Relaxed structures: AgHg2AlS4

In AgHg2AlS4, every Ag atom was replaced by Na or Au. Each began in the structure of AgHg2AlS4, and the atoms and the lattice relaxed within its symmetry.

NaHg2AlS4 (I-42m), relaxed in PBEsol (VASP):
{"group": "I-42m", "cell": {"a": 6.077, "c": 10.361}, "sites": [["Al", "2b", 0, 0, 0.5], ["Hg", "4d", 0, 0.5, 0.25], ["Na", "2a", 0, 0, 0], ["S", "8i", 0.22, 0.22, 0.6183]]}

NaHg2AlS4 (I-42m), relaxed in r2SCAN (VASP):
{"group": "I-42m", "cell": {"a": 6.109, "c": 10.402}, "sites": [["Al", "2b", 0, 0, 0.5], ["Hg", "4d", 0, 0.5, 0.25], ["Na", "2a", 0, 0, 0], ["S", "8i", 0.2192, 0.2192, 0.6169]]}

AuHg2AlS4 (I-42m), relaxed in PBEsol (VASP):
{"group": "I-42m", "cell": {"a": 5.691, "c": 11.302}, "sites": [["Al", "2b", 0, 0, 0.5], ["Au", "2a", 0, 0, 0], ["Hg", "4d", 0, 0.5, 0.25], ["S", "8i", 0.2348, 0.2348, 0.6122]]}

AuHg2AlS4 (I-42m), relaxed in r2SCAN (VASP):
{"group": "I-42m", "cell": {"a": 5.753, "c": 11.291}, "sites": [["Al", "2b", 0, 0, 0.5], ["Au", "2a", 0, 0, 0], ["Hg", "4d", 0, 0.5, 0.25], ["S", "8i", 0.2313, 0.2313, 0.6119]]}

AuHg2AlS4 (I-42m), held on the lattice of AgHg2AlS4, relaxed in HSE06 (VASP):
{"group": "I-42m", "cell": {"a": 5.844, "c": 11.076}, "sites": [["Al", "2b", 0, 0, 0.5], ["Au", "2a", 0, 0, 0], ["Hg", "4d", 0, 0.5, 0.25], ["S", "8i", 0.23, 0.23, 0.6129]]}

AuHg2AlS4 (I-42m), held on the lattice of AgHg2AlS4, relaxed in PBEsol (VASP):
{"group": "I-42m", "cell": {"a": 5.757, "c": 11.103}, "sites": [["Al", "2b", 0, 0, 0.5], ["Au", "2a", 0, 0, 0], ["Hg", "4d", 0, 0.5, 0.25], ["S", "8i", 0.2346, 0.2346, 0.612]]}

AuHg2AlS4 (I-42m), held on the lattice of AgHg2AlS4, relaxed in r2SCAN (VASP):
{"group": "I-42m", "cell": {"a": 5.836, "c": 11.069}, "sites": [["Al", "2b", 0, 0, 0.5], ["Au", "2a", 0, 0, 0], ["Hg", "4d", 0, 0.5, 0.25], ["S", "8i", 0.2308, 0.2308, 0.6118]]}
